Relaxed crystal structures

KNiF2 (P4/mmm), relaxed in r2SCAN+U:
{"group": "P4/mmm", "cell": {"a": 4.064, "c": 3.586}, "sites": [["K", "1d", 0.5, 0.5, 0.5], ["Ni", "1a", 0, 0, 0], ["F", "2f", 0, 0.5, 0]]}

KNi2F6 (P4/mmm), relaxed in r2SCAN+U:
{"group": "P4/mmm", "cell": {"a": 5.471, "c": 3.892}, "sites": [["K", "1a", 0, 0, 0], ["Ni", "2e", 0, 0.5, 0.5], ["F", "2f", 0, 0.5, 0], ["F", "4k", 0.2433, 0.2433, 0.5]]}

SrNi2F6 (Fm-3m), relaxed in r2SCAN+U:
{"group": "Fm-3m", "cell": {"a": 7.894}, "sites": [["Sr", "4a", 0, 0, 0], ["Ni", "8c", 0.25, 0.25, 0.25], ["F", "24d", 0, 0.25, 0.25]]}
